Relaxed surfaces of MgSb2S4 (C2/m)

Miller indices refer to the conventional cell with roughly a = 12.7 Å, b = 3.8 Å, c = 7.0 Å, beta = 99.0°. A slab's termination, or an adsorbate's site, needn't be the most stable one. Unless it was free, the lattice is the bulk crystal's, which may come from another functional.

A (001) slab (2 Mg, 8 S and 4 Sb atoms), relaxed in r2SCAN+rVV10:
14
Lattice="3.7866 0 0 -1.8933 6.2652 0 0 0 26.7545" pbc="T T F"
S 1.893 5.391 7.134
Sb 0 3.779 7.732
S 1.893 1.736 9.076
Mg 0 0.035 9.534
S 0 4.585 10.039
Sb 1.893 2.563 11.394
S 0 0.923 11.965
S 1.893 2.786 14.789
Sb 0 1.147 15.361
S 0 5.39 16.716
Mg 1.893 3.674 17.221
S 0 1.973 17.679
Sb 0 6.195 19.023
S 1.893 4.583 19.621
